Relaxed structures: amorphous SiO2/HfO2 with an oxide layer of 50% Al and 50% Pr

Each slab has the added oxide between SiO2 below and HfO2 above. Learned potentials melted, quenched and relaxed it. DFT then relaxed only its middle, for up to 12 steps.

A slab (Al4Hf24O108Pr4Si24), relaxed in r2SCAN:
164
Lattice="10.5 0 0 0 10.5 0 0 0 29" pbc="T T F"
O 0.8 4.905 5.221
O 2.121 7.28 5.205
O 3.674 9.359 5.51
O 4.831 1.484 5.615
O 0.813 2.128 5.566
O 10.127 7.461 5.576
O 3.021 3.514 5.682
Si 0.868 6.426 5.789
O 6.137 9.443 5.846
Si 1.425 3.586 5.97
O 0.05 10.174 5.979
Si 4.831 10.38 6.089
Si 3.241 7.932 6.177
Si 4.372 2.923 6.37
O 5.405 4.219 6.355
O 4.287 6.705 6.361
Si 9.913 8.779 6.53
O 6.742 6.724 6.598
Si 0.687 0.964 6.716
Si 6.857 8.357 6.842
O 8.355 8.876 6.76
Si 5.452 5.758 6.968
O 1.055 6.288 7.407
O 2.126 0.716 7.459
O 1.073 3.748 7.545
O 2.691 8.242 7.694
O 4.603 10.493 7.681
O 10.264 1.556 7.94
O 4.023 2.496 7.913
O 0.096 8.623 7.992
Si 3.498 0.993 8.311
Si 1.317 7.613 8.297
O 6.269 8.581 8.327
O 5.309 5.519 8.575
Si 0.381 2.865 8.699
O 9.639 3.769 9.191
O 6.247 0.524 9.692
Si 6.123 9.376 9.732
O 1.416 7.103 9.794
O 3.306 0.7 9.862
O 5.53 3.139 9.929
Si 5.772 4.764 9.933
O 1.374 2.595 9.993
O 7.377 4.939 10.002
O 4.615 8.957 10.199
Si 8.571 3.908 10.386
Si 6.418 1.91 10.506
O 7.94 2.396 10.58
Si 3.453 9.88 10.796
O 7.193 8.932 10.853
O 1.982 9.265 11.037
O 2.466 4.668 11.194
O 4.997 5.358 11.235
Si 1.693 7.667 11.269
Si 2.006 3.145 11.406
O 9.247 4.392 11.722
O 3.098 7.101 11.864
Si 3.578 5.55 12.016
O 5.903 1.655 12.061
O 3.343 2.417 12.061
O 0.49 7.363 12.233
O 3.907 10.393 12.245
Si 7.951 9.059 12.291
O 9.286 9.908 12.302
Si 4.409 1.353 12.636
O 0.967 2.93 12.626
O 8.164 7.485 12.848
Al 9.908 3.682 13.133
Pr 0.36 0.594 13.513
O 3.486 5.248 13.598
O 6.958 9.504 13.572
O 9.203 2.226 13.758
Hf 9.946 6.88 13.831
O 4.614 1.279 14.249
O 10.063 5.029 14.18
Al 7.226 7.918 14.384
Pr 7.139 1.695 14.543
O 5.975 3.816 14.571
O 5.946 6.749 14.634
O 3.368 9.34 14.817
O 0.899 7.68 14.988
O 2.273 1.34 15.07
Si 3.547 0.341 15.296
Pr 3.102 3.591 15.299
Si 6.1 5.236 15.329
Pr 3.171 7.111 15.274
O 8.739 7.907 15.311
O 10.251 10.398 15.481
O 1.636 5.196 16.038
O 7.529 5.32 16.097
O 4.666 5.254 16.226
Hf 10.363 8.743 16.368
O 7.574 0.906 16.535
O 4.271 0.483 16.709
O 9.945 6.836 17.647
O 1.685 9.112 17.673
O 2.887 6.621 17.828
O 2.869 3.85 17.892
Hf 0.986 5.446 17.87
O 9.751 4.223 17.959
Hf 7.944 5.409 18.026
O 6.048 9.266 18.003
O 6.287 4.039 18.072
O 6.136 6.538 18.053
O 9.417 9.467 18.084
Hf 7.633 0.058 18.231
Hf 4.529 5.299 18.335
Al 4.581 10.473 18.381
Al 1.426 0.024 18.728
O 3.027 0.832 18.961
O 5.785 1.095 18.974
O 0.693 1.619 18.97
O 8.219 1.693 19.308
Hf 2.604 2.728 19.494
Hf 9.764 2.947 19.506
O 8.07 6.838 19.529
Hf 2.652 7.866 19.472
Hf 6.162 7.922 19.515
Hf 9.704 7.997 19.493
Hf 6.427 2.81 19.582
O 0.963 6.788 19.642
O 4.313 9.261 19.811
O 4.456 3.788 19.941
O 1.044 4.038 19.942
O 4.381 6.685 19.861
O 8.033 4.156 19.992
O 7.847 9.292 20.056
O 1.002 9.408 20.054
O 2.708 2.884 21.64
O 6.205 2.886 21.642
O 9.707 2.881 21.644
O 2.707 8.133 21.656
O 6.205 8.134 21.656
O 9.706 8.13 21.655
O 2.708 0.159 21.843
O 6.21 0.159 21.846
O 9.708 0.153 21.848
O 2.707 5.411 21.841
O 6.212 5.411 21.846
O 9.709 5.409 21.842
Hf 0.958 4.296 22.126
Hf 4.458 4.299 22.126
Hf 7.96 4.296 22.129
Hf 0.959 9.544 22.139
Hf 4.458 9.546 22.139
Hf 7.957 9.544 22.141
Hf 2.709 1.635 23.225
Hf 6.208 1.634 23.227
Hf 9.709 1.63 23.228
Hf 2.708 6.877 23.235
Hf 6.21 6.88 23.237
Hf 9.71 6.877 23.235
O 0.961 2.925 23.597
O 4.454 2.927 23.597
O 7.954 2.923 23.599
O 0.958 8.172 23.611
O 4.457 8.172 23.611
O 7.953 8.171 23.613
O 0.959 0.486 23.658
O 4.458 0.487 23.656
O 7.958 0.485 23.661
O 0.957 5.731 23.657
O 4.458 5.732 23.655
O 7.963 5.73 23.66

A slab (Al4Hf24O108Pr4Si24), relaxed in r2SCAN:
164
Lattice="10.5 0 0 0 10.5 0 0 0 29" pbc="T T F"
O 8.537 1.519 5.487
O 7.627 9.33 5.524
O 7.318 6.586 5.589
O 9.685 7.836 5.719
O 0.241 3.421 5.83
O 8.149 4.062 5.762
O 1.026 5.926 5.993
Si 9.214 2.897 6.146
O 5.529 4.662 6.134
Si 7.677 0.293 6.218
Si 8.112 7.9 6.154
Si 7.079 5.138 6.324
O 2.837 4.144 6.381
Si 1.261 4.443 6.631
Si 0.442 7.311 6.572
O 6.146 0.677 6.651
O 1.574 8.473 6.838
Si 4.309 4.074 7.06
O 4.557 2.524 7.372
O 8.451 0.153 7.636
O 9.367 2.627 7.744
O 7.882 7.853 7.775
O 7.405 5.312 7.915
Si 5.653 1.527 7.971
O 10.353 6.924 8.023
O 3.285 7.091 8.136
Si 2.449 8.462 8.222
O 0.984 4.418 8.251
Si 8.473 1.536 8.504
O 4.376 4.827 8.494
O 7.002 2.208 8.574
O 3.362 9.729 8.569
Si 7.291 6.694 8.764
O 5.745 7.101 8.912
Si 4.351 6.326 9.07
O 5.166 0.783 9.292
Si 10.492 7.71 9.474
O 1.467 8.366 9.492
Si 1.329 3.793 9.714
O 9.406 8.872 9.654
O 2.472 2.649 9.915
Si 4.162 10.202 9.875
O 8.89 1.016 9.951
O 7.804 6.417 10.242
O 10.467 3.193 10.321
O 4.995 9.065 10.637
O 1.859 4.956 10.748
O 3.982 6.647 10.678
O 10.419 6.699 10.727
Si 9.226 10.101 10.707
O 3.191 0.353 10.978
O 8.166 3.975 11.232
Si 2.958 1.922 11.309
Si 7.371 5.397 11.423
O 0.12 10.338 11.463
O 5.895 4.782 11.598
Si 9.653 3.487 11.686
Si 0.841 5.851 11.734
Si 4.514 7.911 11.653
O 8.045 9.773 11.738
O 4.321 2.493 11.955
O 10.418 4.706 12.435
O 1.904 1.932 12.549
O 5.689 7.272 12.531
O 9.304 2.228 12.606
O 1.802 6.573 12.749
O 3.488 8.547 12.716
Pr 3.793 4.887 12.76
O 7.907 6.034 12.802
Pr 6.586 2.78 12.894
Hf 0.255 0.819 13.16
Al 7.954 9.648 13.458
Si 6.837 6.912 13.683
O 6.604 0.313 13.81
Pr 3.673 0.324 14.064
Al 2.625 7.782 14.109
O 9.528 9.943 14.18
O 1.526 10.081 14.18
O 4.998 3.744 14.327
O 7.48 8.226 14.25
O 3.36 6.222 14.72
O 6.232 6.001 14.798
O 0.042 1.834 15.006
O 7.448 2.338 15.09
O 1.431 4.067 15.108
O 1.087 7.662 15.092
Al 0.333 9.285 15.284
Si 6.686 0.901 15.361
O 3.58 8.849 15.382
O 5.134 1.133 15.698
Si 1.294 2.587 15.755
O 2.645 1.703 15.879
Hf 5.135 4.925 16.039
Hf 1.738 5.842 15.999
O 7.696 0.235 16.407
Hf 8.962 2.135 16.519
O 8.929 4.033 16.51
O 3.238 4.811 16.902
O 0.134 9.873 16.933
O 0.509 2.642 17.208
O 5.035 6.76 17.199
O 0.125 6.027 17.281
Hf 3.968 8.425 17.317
O 6.678 4.864 17.398
O 5.243 9.953 17.441
O 4.963 3.116 17.471
Hf 4.11 1.189 17.584
O 2.322 7.27 17.733
Hf 8.711 5.39 17.921
O 2.777 10.102 18.185
O 7.972 2.007 18.309
O 7.837 7.248 18.291
Al 3.608 4.042 18.455
O 2.803 2.425 18.669
Hf 0.883 9.984 18.742
Pr 7.002 9.966 18.761
Hf 6.504 3.2 18.947
Hf 6.146 6.427 18.934
Hf 1.08 6.452 19.036
Hf 0.974 3.078 19.113
O 5.347 1.345 19.326
O 2.212 4.782 19.274
O 10.21 4.765 19.42
O 5.172 8.177 19.416
O 0.088 1.207 19.458
O 4.924 4.712 19.483
O 7.634 4.794 19.55
O 0.121 8.255 19.466
O 1.075 2.997 21.14
O 6.322 3.002 21.12
O 1.073 6.501 21.143
O 6.32 6.506 21.122
O 1.075 10.004 21.142
O 6.32 10.012 21.118
O 3.793 3.004 21.324
O 9.047 2.998 21.328
O 3.791 6.505 21.32
O 9.048 6.502 21.33
O 3.791 10.005 21.322
O 9.047 10.001 21.326
Hf 4.91 1.255 21.602
Hf 10.165 1.25 21.622
Hf 10.162 4.75 21.625
Hf 4.909 4.755 21.603
Hf 4.908 8.256 21.601
Hf 10.164 8.253 21.625
Hf 2.329 3.001 22.722
Hf 7.57 3 22.709
Hf 2.33 6.503 22.723
Hf 7.571 6.503 22.709
Hf 2.33 10.003 22.723
Hf 7.571 10.004 22.707
O 8.72 1.249 23.141
O 1.034 1.254 23.099
O 3.479 1.252 23.14
O 6.278 1.259 23.079
O 8.717 4.75 23.14
O 1.033 4.752 23.099
O 3.477 4.754 23.137
O 6.277 4.757 23.076
O 1.034 8.254 23.1
O 3.478 8.252 23.139
O 6.278 8.262 23.072
O 8.718 8.253 23.142

A slab (Al4Hf24O108Pr4Si24), relaxed in r2SCAN:
164
Lattice="10.5 0 0 0 10.5 0 0 0 29" pbc="T T F"
O 0.289 7.352 5.313
O 8.168 8.371 5.311
O 5.524 9.154 5.442
O 7.539 0.433 5.471
O 8.546 5.795 5.52
O 2.95 8.216 5.517
O 7.878 3.098 5.846
Si 9.219 7.242 5.845
Si 7.068 9.426 5.913
O 3.415 0.221 6.173
O 9.895 1.526 6.24
O 10.325 4.081 6.218
Si 1.636 7.568 6.239
Si 4.06 9.236 6.172
Si 8.265 1.59 6.348
Si 8.732 4.411 6.339
O 1.94 2.366 6.366
Si 0.412 2.685 6.782
O 2.099 6.208 7.012
Si 2.875 1.327 7.217
O 1.203 8.597 7.429
O 9.375 7.399 7.463
O 7.112 9.356 7.545
O 4.313 8.902 7.723
O 7.849 1.303 7.927
O 4.19 2.051 7.863
O 8.316 4.594 7.883
Si 10.303 8.498 8.226
O 9.588 9.929 8.177
O 1.874 0.763 8.407
O 0.317 2.795 8.411
O 5.764 4.244 8.412
O 3.12 4.274 8.437
Si 2.657 5.803 8.486
Si 8.041 10.284 8.512
Si 4.426 3.384 8.765
O 3.954 6.67 8.942
Si 7.228 4.355 9.075
Si 4.003 8.271 9.192
Si 1.105 1.777 9.503
O 1.602 5.98 9.708
O 0.031 8.061 9.764
O 7.274 3.009 10.033
O 2.558 8.494 9.951
O 7.271 5.64 10.082
O 7.818 10.249 10.058
O 5.085 8.797 10.245
O 5.563 0.819 10.419
O 4.645 3.173 10.373
Si 1.385 7.48 10.389
O 0.295 0.734 10.521
O 1.951 2.716 10.459
Si 5.995 2.315 10.775
O 8.236 7.927 10.997
Si 5.191 10.012 11.348
Si 7.888 6.394 11.352
Si 7.954 9.454 11.444
Pr 2.446 4.524 11.768
O 1.267 6.982 11.926
Si 0.13 0.258 12.076
O 9.07 5.581 12.091
O 4.194 5.821 12.101
O 6.543 9.629 12.212
O 9.121 10.178 12.272
O 3.958 10.268 12.291
O 6.248 2.378 12.366
O 1.044 9.424 12.555
O 7.02 6.676 12.795
O 0.57 1.327 13.182
Al 5.369 6.128 13.279
Si 0.898 7.924 13.253
O 3.843 2.979 13.426
Si 5.48 3.029 13.599
Al 8.709 6.334 13.653
O 5.97 4.537 13.843
O 9.932 7.566 13.782
O 1.997 4.629 14.175
Pr 2.744 10.467 14.2
O 2.146 7.777 14.278
Si 2.948 3.446 14.788
O 4.878 6.832 14.86
O 5.798 2.311 15
O 8.385 5.592 15.193
O 4.914 9.877 15.24
O 2.256 2.123 15.323
O 8.207 0.691 15.405
Pr 10.246 1.726 15.396
Hf 2.562 6.201 15.669
O 0.831 10.072 15.678
O 3.84 4.343 15.822
Hf 6.425 0.64 15.986
O 0.723 6.213 15.986
Pr 6.26 4.553 16.243
Hf 5.046 8.188 16.335
Al 9.688 5.603 16.369
O 3.204 7.853 16.958
O 9.727 3.977 17.054
O 6.105 6.666 17.315
O 6.298 9.538 17.365
O 10.434 1.196 17.641
O 6.405 1.816 17.608
Hf 0.941 9.872 17.597
O 2.687 0.228 17.844
O 2.76 5.565 17.856
O 9.338 6.367 17.92
O 6.388 4.382 18.605
O 9.58 9.489 18.664
O 1.162 8.14 18.884
Al 3.17 4.269 19.007
Hf 9.725 4.476 19.01
Hf 2.893 7.17 19.031
O 1.757 3.198 19.082
O 4.298 2.91 19.219
O 4.763 8.025 19.233
Hf 6.262 6.325 19.276
Hf 6.138 9.545 19.323
Hf 9.543 0.969 19.354
Hf 2.773 1.459 19.363
Hf 6.367 2.536 19.382
O 8.564 2.824 19.371
Hf 9.605 7.6 19.429
O 7.51 8.045 19.526
O 4.614 0.368 19.901
O 7.598 0.441 19.879
O 0.96 0.49 19.936
O 4.233 5.565 19.872
O 8.163 5.595 19.945
O 0.632 5.688 19.878
O 2.667 1.694 21.523
O 6.164 1.691 21.522
O 9.667 1.689 21.522
O 2.66 6.942 21.518
O 6.166 6.94 21.52
O 9.669 6.939 21.52
O 2.665 4.416 21.713
O 6.167 4.414 21.713
O 9.666 4.411 21.709
O 2.667 9.668 21.714
O 6.166 9.664 21.712
O 9.666 9.664 21.711
Hf 0.917 0.284 22.005
Hf 4.417 0.285 22.006
Hf 7.917 0.282 22.004
Hf 0.915 5.534 22.002
Hf 4.416 5.532 22.001
Hf 7.918 5.531 22.002
Hf 2.665 2.948 23.106
Hf 6.166 2.946 23.105
Hf 9.666 2.947 23.104
Hf 2.664 8.196 23.102
Hf 6.165 8.197 23.101
Hf 9.666 8.196 23.103
O 0.916 1.656 23.477
O 4.417 1.657 23.478
O 7.916 1.655 23.474
O 0.914 4.098 23.531
O 4.415 4.098 23.531
O 7.918 4.097 23.532
O 0.915 6.905 23.476
O 4.412 6.907 23.469
O 7.918 6.905 23.472
O 0.915 9.347 23.532
O 4.416 9.347 23.531
O 7.915 9.346 23.531

A slab (Al4Hf24O108Pr4Si24), relaxed in r2SCAN:
164
Lattice="10.5 0 0 0 10.5 0 0 0 29" pbc="T T F"
O 8.62 4.161 5.327
O 5.714 4.137 5.519
O 0.747 5.16 5.484
O 2.702 7.331 5.612
O 5.277 7.773 5.798
O 3.892 2.138 5.946
O 7.341 6.293 5.936
Si 7.195 4.681 5.997
Si 10.064 4.243 6.146
O 3.81 9.864 6.124
O 3.202 4.806 6.235
Si 2.022 5.938 6.201
Si 4.367 3.67 6.369
Si 3.845 8.242 6.366
O 0.061 2.708 6.495
O 7.486 8.92 6.584
Si 6.628 7.547 6.652
O 9.301 0.423 6.765
Si 3.911 0.792 6.904
Si 8.727 9.537 7.416
O 7.202 4.192 7.535
O 9.757 8.275 7.498
Si 9.943 1.676 7.619
O 9.688 4.899 7.597
O 1.394 6.51 7.584
O 2.667 0.768 7.915
O 5.21 1.019 7.9
O 4.679 3.568 7.959
O 3.847 7.892 7.97
O 6.277 7.185 8.219
Si 0.535 7.675 8.304
Si 8.517 4.153 8.454
O 1.433 8.998 8.548
O 8.979 2.593 8.571
O 0.371 0.977 8.751
Si 5.148 2.332 8.887
O 8.257 10.079 8.866
Si 1.675 0.043 8.952
Si 4.896 7.31 9.077
O 6.532 2.666 9.698
O 4.34 5.92 9.693
O 8.332 4.999 9.757
O 0.167 7.177 9.849
O 4.08 2.029 10.072
O 6.034 10.364 10.209
Si 7.639 10.066 10.332
O 5.076 8.148 10.449
O 1.932 0.204 10.528
O 8.096 0.942 11.123
Si 7.135 2.248 11.148
O 7.922 8.639 11.065
Si 7.787 5.028 11.245
Si 4.679 5.605 11.263
O 6.296 5.553 11.361
Si 0.627 7.295 11.442
Si 5.265 9.479 11.353
O 1.906 8.296 11.473
Si 4.184 2.533 11.594
O 4.158 4.121 11.605
O 7.921 3.503 11.82
Si 2.246 9.821 11.842
O 8.712 6.082 11.987
O 3.858 9.887 11.996
O 5.776 2.054 12.129
O 1.084 5.989 12.241
Si 8.442 7.666 12.305
O 4.118 6.53 12.413
O 10.001 8.144 12.385
O 3.019 2.047 12.543
O 6.184 9.766 12.648
O 1.686 10.228 13.289
O 7.442 7.583 13.556
Hf 6.543 0.771 13.915
O 8.417 1.4 13.925
Pr 2.586 6.012 13.929
Al 3.172 2.017 14.265
O 4.633 1.085 14.515
Al 6.252 6.844 14.619
Pr 10.365 0.288 14.688
O 3.532 3.726 14.721
O 6.36 5.077 14.946
O 4.594 7.359 14.884
Pr 3.71 9.428 15.139
O 6.613 9.753 15.171
Pr 8.655 3.717 15.406
O 1.694 7.903 15.427
O 2.182 1.24 15.491
O 9.951 5.692 15.617
O 9.276 8.838 15.616
Hf 5.149 3.752 15.841
O 6.575 2.286 15.884
Si 7.703 8.937 16.025
O 9.772 1.903 16.235
O 7.059 7.433 16.217
Hf 0.172 7.222 16.49
O 1.414 3.424 17.192
O 4.425 2.42 17.382
O 4.695 4.979 17.41
O 7.644 9.899 17.362
O 4.567 10.259 17.351
Hf 2.411 1.838 17.503
O 7.689 4.612 17.469
O 1.47 6.073 17.64
O 0.86 0.485 17.744
Hf 6.216 1.212 17.753
Hf 6.412 6.24 17.895
Al 9.813 1.477 17.963
O 8.085 1.791 18.232
Al 3.014 6.65 18.326
O 4.678 7.397 18.279
O 10.052 8.358 18.299
O 2.475 8.274 18.726
O 10.095 2.855 19.028
Hf 1.034 4.351 18.961
O 7.392 7.499 18.979
Hf 4.363 9.294 19.067
Hf 8.157 3.68 19.193
Hf 4.488 3.794 19.167
Hf 8.202 9.2 19.163
Hf 0.995 9.549 19.153
O 6.114 2.621 19.258
O 2.675 2.892 19.299
O 6.241 10.303 19.496
O 2.827 0.1 19.581
O 9.72 0.105 19.622
O 6.222 5.173 19.623
O 9.728 5.214 19.596
O 2.935 5.425 19.596
O 1.024 4.112 21.247
O 4.523 4.117 21.244
O 8.031 4.112 21.246
O 1.028 9.361 21.254
O 4.526 9.366 21.252
O 8.035 9.361 21.255
O 1.023 1.389 21.45
O 4.525 1.391 21.444
O 8.027 1.387 21.448
O 1.026 6.64 21.447
O 4.527 6.644 21.439
O 8.028 6.64 21.444
Hf 2.773 0.278 21.737
Hf 6.275 0.278 21.736
Hf 9.777 0.275 21.741
Hf 2.777 5.529 21.728
Hf 6.276 5.53 21.727
Hf 9.777 5.527 21.732
Hf 1.024 2.867 22.834
Hf 4.524 2.867 22.828
Hf 8.025 2.864 22.833
Hf 1.027 8.112 22.839
Hf 4.528 8.114 22.834
Hf 8.03 8.111 22.838
O 2.774 4.162 23.203
O 6.273 4.161 23.198
O 9.774 4.16 23.208
O 2.775 9.409 23.211
O 6.278 9.409 23.208
O 9.78 9.408 23.217
O 2.775 1.721 23.259
O 6.273 1.721 23.257
O 9.773 1.719 23.263
O 2.78 6.967 23.256
O 6.277 6.967 23.255
O 9.776 6.965 23.26

A slab (Al4Hf24O108Pr4Si24), relaxed in r2SCAN:
164
Lattice="10.5 0 0 0 10.5 0 0 0 29" pbc="T T F"
O 6.755 5.609 5.373
O 3.919 6.022 5.364
O 9.316 6.219 5.381
O 10.026 8.776 5.38
O 8.464 3.611 5.548
O 1.366 6.71 5.546
O 8.96 0.891 5.762
Si 8.218 5.173 5.947
Si 10.4 7.28 5.948
Si 5.292 5.45 6.047
O 2.693 2.35 6.06
O 5.055 3.831 6.114
O 0.951 0.298 6.228
Si 9.948 10.167 6.23
Si 2.692 6.386 6.398
Si 8.991 2.382 6.467
Si 4.161 2.634 6.732
O 0.071 2.704 6.739
O 4.995 1.237 6.755
Si 1.38 1.749 6.826
O 3.12 7.67 7.292
O 5.401 6.365 7.414
O 5.299 9.043 7.366
O 2.547 5.173 7.491
O 8.339 5.241 7.566
O 10.437 7.407 7.579
O 9.418 9.768 7.728
O 8.08 2.36 7.821
Si 5.199 0.071 7.881
Si 4.609 7.704 7.949
O 3.86 3.095 8.254
O 1.715 1.569 8.389
O 6.625 0.3 8.589
Si 9.597 8.398 8.578
Si 3.162 4.442 8.819
O 8.208 7.57 8.847
O 3.906 0.121 8.859
Si 8.342 5.941 9.007
Si 7.688 1.368 9.179
Si 2.682 0.934 9.518
O 4.971 7.613 9.507
O 9.799 5.646 9.648
O 1.754 4.304 9.681
O 4.289 5.143 9.702
O 6.961 5.668 9.88
O 10.451 8.534 9.958
O 8.62 0.508 10.17
O 6.774 2.314 10.208
O 9.805 3.121 10.196
Si 0.263 4.469 10.171
Si 5.424 6.204 10.235
O 1.709 10.481 10.377
O 3.276 2.04 10.532
Si 1.242 9.022 10.917
O 2.528 8.11 11.11
Si 6.662 2.594 11.785
Si 9.365 3.386 11.759
O 5.133 6.538 11.768
O 0.035 4.585 11.861
Pr 8.521 9.333 11.948
O 7.821 3.765 12.045
Si 3.656 2.116 12.109
O 5.125 2.859 12.204
O 2.506 5.694 12.185
Al 3.509 7.098 12.177
O 0.475 9.33 12.303
O 3.6 0.603 12.713
O 9.777 2.201 12.767
O 2.362 2.876 12.783
O 7.223 1.43 12.855
O 8.573 7.277 13.291
O 6.555 9.012 13.276
Pr 1.242 0.726 13.445
Hf 1.591 4.713 13.462
Si 8.603 1.479 13.775
O 9.234 0.028 13.881
O 3.541 7.712 13.925
O 0.778 6.863 14.099
Al 9.606 6.408 14.433
Al 7.245 7.777 14.397
O 10.162 4.68 14.532
Pr 4.916 10.097 14.489
O 3.138 4.684 14.749
Al 1.936 7.994 14.696
O 4.315 1.806 15.005
O 8.608 2.344 15.097
O 6.014 6.599 15.096
O 1.879 9.708 15.121
O 1.341 2.501 15.382
Hf 4.138 6.221 15.691
O 8.472 6.79 15.762
O 7.106 9.065 15.787
Hf 3.231 2.94 16.003
Hf 10.062 3.348 16.084
O 2.376 7.121 16.192
O 8.465 4.074 17.148
O 3.8 4.65 17.126
Hf 7.007 6.789 17.132
O 5.391 10.356 17.06
Si 6.936 9.848 17.205
O 6.067 2.414 17.302
O 4.924 7.363 17.273
Pr 1.269 10.415 17.338
O 10.249 1.734 17.419
O 0.397 4.986 17.489
O 10.473 8.268 17.543
O 3.125 1.601 17.663
Si 7.054 3.54 17.848
O 6.247 4.963 17.841
O 7.854 0.471 17.916
Hf 1.399 6.809 17.936
O 7.319 8.577 18.225
O 2.469 8.79 18.425
Hf 4.853 1.329 18.562
O 8.291 6.402 18.683
Hf 9.505 4.778 19.032
Hf 4.455 5.005 19.045
Hf 9.195 1.466 19.094
O 2.928 6.364 19.113
Hf 4.232 8.245 19.064
Hf 9.235 8.228 19.084
O 7.841 3.141 19.241
O 10.177 10.147 19.462
O 5.028 3.117 19.569
O 10.443 3.077 19.627
O 0.073 6.619 19.593
O 5.117 10.047 19.568
O 5.439 6.641 19.663
O 4.039 1.342 21.225
O 9.289 1.347 21.223
O 4.043 4.843 21.226
O 9.292 4.848 21.224
O 4.044 8.348 21.228
O 9.296 8.34 21.226
O 1.314 1.341 21.419
O 6.563 1.343 21.422
O 1.317 4.843 21.421
O 6.567 4.843 21.419
O 1.322 8.341 21.419
O 6.569 8.341 21.421
Hf 0.2 3.092 21.706
Hf 5.449 3.093 21.709
Hf 0.202 6.593 21.709
Hf 5.453 6.592 21.71
Hf 0.202 10.09 21.706
Hf 5.45 10.091 21.71
Hf 2.785 1.341 22.808
Hf 8.034 1.343 22.807
Hf 2.785 4.84 22.809
Hf 8.037 4.843 22.809
Hf 2.788 8.341 22.811
Hf 8.039 8.341 22.809
O 1.636 3.09 23.235
O 4.076 3.092 23.178
O 6.886 3.094 23.236
O 9.327 3.095 23.175
O 1.638 6.592 23.239
O 4.08 6.59 23.179
O 6.889 6.592 23.238
O 9.33 6.592 23.181
O 1.637 10.09 23.235
O 4.08 10.093 23.183
O 6.888 10.091 23.236
O 9.329 10.094 23.174

A slab (Al4Hf24O108Pr4Si24), relaxed in r2SCAN:
164
Lattice="10.5 0 0 0 10.5 0 0 0 29" pbc="T T F"
O 10.09 9.16 5.309
O 9.346 1.275 5.393
O 10.116 6.56 5.378
O 9.196 4.045 5.524
O 2.081 8.043 5.618
Si 0.441 7.893 5.89
O 7.469 5.895 6.059
Si 9.2 10.285 6.085
Si 9.087 5.543 6.17
O 4.703 9.292 6.209
O 7.614 9.796 6.181
Si 9.341 2.633 6.314
O 5.853 1.203 6.375
O 4.55 5.86 6.365
Si 3.198 8.731 6.69
Si 6.062 10.117 6.72
O 5.995 3.833 6.836
Si 6.083 5.442 6.832
O 0.166 2.857 7.216
Si 6.465 2.39 7.318
O 8.076 2.392 7.293
O 2.293 9.936 7.285
O 0.282 7.858 7.532
O 10.027 10.475 7.49
O 1.754 5.787 7.633
Si 3.392 6.002 7.567
O 9.614 5.577 7.746
O 3.493 7.612 7.843
Si 1.002 10.329 8.184
O 6.267 6.156 8.275
Si 0.398 6.431 8.342
O 6.15 9.936 8.337
O 3.85 4.76 8.536
O 1.461 1.271 8.766
O 6.029 2.026 8.836
Si 0.568 2.601 8.758
O 1.45 3.789 9.364
O 1.09 9.317 9.435
Si 6.224 0.552 9.503
O 9.711 2.352 9.614
Si 2.954 4.19 9.772
Si 6.743 6.541 9.832
O 0.257 6.623 9.92
O 8.238 7.226 10.079
O 7.699 0.511 10.163
O 4.918 0.255 10.415
O 3.662 2.946 10.527
O 6.708 5.137 10.636
O 5.69 7.547 10.584
Si 8.737 1.67 10.741
O 2.795 5.44 10.765
Si 9.62 7.228 10.971
Si 1.353 9.091 10.973
O 7.669 2.811 11.207
O 10.336 8.686 11.513
O 2.377 10.273 11.497
O 2.184 7.835 11.604
Si 4.009 10.435 11.697
Si 6.877 4.048 11.802
O 9.565 1.155 11.974
Si 2.788 6.402 12.023
Si 4.016 2.841 12.105
Si 5.43 7.713 12.222
O 9.586 6.387 12.313
O 5.399 3.612 12.367
O 4.647 9.173 12.462
O 4.171 1.285 12.641
O 4.262 6.592 12.619
O 2.846 3.497 12.946
O 7.577 4.51 13.171
O 6.571 7.377 13.217
O 1.902 5.907 13.281
O 0.311 3.882 13.589
Si 1.82 4.345 13.877
Hf 9.294 5.279 14.018
Pr 9.348 1.778 14.162
Pr 0.779 8.366 14.223
O 0.186 0.017 14.644
O 7.493 0.612 14.923
Pr 5.995 5.434 14.91
O 7.999 6.366 15.129
O 10.491 6.521 15.219
Pr 5.013 0.99 15.277
O 8.939 3.805 15.445
O 2.359 4.308 15.362
O 5.562 3.216 15.607
O 2.584 1.395 15.816
O 1.964 9.113 16.014
Al 7.683 9.797 16.018
Al 1.115 0.428 16.081
O 6.061 9.129 16.18
Al 9.136 6.905 16.317
O 9.065 8.673 16.349
O 0.268 2.104 16.567
Hf 2.272 3.086 16.985
O 6.511 5.255 17.254
O 4.655 1.574 17.401
Hf 9.442 3.532 17.351
O 9.138 5.711 17.583
Hf 5.715 3.367 17.73
O 0.451 10.25 17.689
O 7.62 2.673 17.767
O 3.814 4.241 17.798
O 0.801 4.319 17.79
O 7.77 10.331 17.755
Hf 2.061 8.77 18.018
O 3.997 9.542 18.047
Hf 5.965 8.829 18.177
Al 9.283 9.048 18.255
O 2.552 6.9 18.363
O 0.149 7.809 18.522
O 7.856 7.876 18.594
O 2.309 1.911 18.788
O 5.418 7.104 18.909
Hf 7.418 5.941 18.994
Hf 0.492 5.845 19.124
Hf 4.099 0.789 19.19
O 9.524 2.186 19.178
Hf 3.947 5.69 19.222
Hf 0.569 0.976 19.329
Hf 7.639 1.21 19.282
O 5.777 2.073 19.473
O 5.809 4.695 19.667
O 2.177 9.996 19.737
O 5.898 10.1 19.721
O 9.337 10.104 19.735
O 9.212 4.953 19.767
O 2.186 4.889 19.854
O 0.517 0.76 21.373
O 4.029 0.754 21.378
O 7.529 0.759 21.375
O 0.512 6.007 21.371
O 4.028 6.004 21.372
O 7.516 6.01 21.373
O 0.518 3.484 21.564
O 4.021 3.478 21.562
O 7.518 3.483 21.566
O 0.523 8.734 21.56
O 4.026 8.731 21.565
O 7.524 8.732 21.571
Hf 2.269 4.597 21.852
Hf 5.769 4.601 21.856
Hf 9.267 4.602 21.855
Hf 2.274 9.85 21.857
Hf 5.777 9.85 21.86
Hf 9.274 9.854 21.857
Hf 0.518 2.017 22.956
Hf 4.022 2.016 22.957
Hf 7.521 2.016 22.957
Hf 0.52 7.267 22.951
Hf 4.023 7.264 22.954
Hf 7.522 7.264 22.958
O 2.271 0.725 23.324
O 5.777 0.726 23.328
O 9.274 0.726 23.331
O 2.27 5.974 23.316
O 5.771 5.974 23.33
O 9.267 5.976 23.326
O 2.27 3.166 23.382
O 5.767 3.167 23.386
O 9.268 3.168 23.384
O 2.271 8.414 23.382
O 5.771 8.416 23.387
O 9.276 8.417 23.384
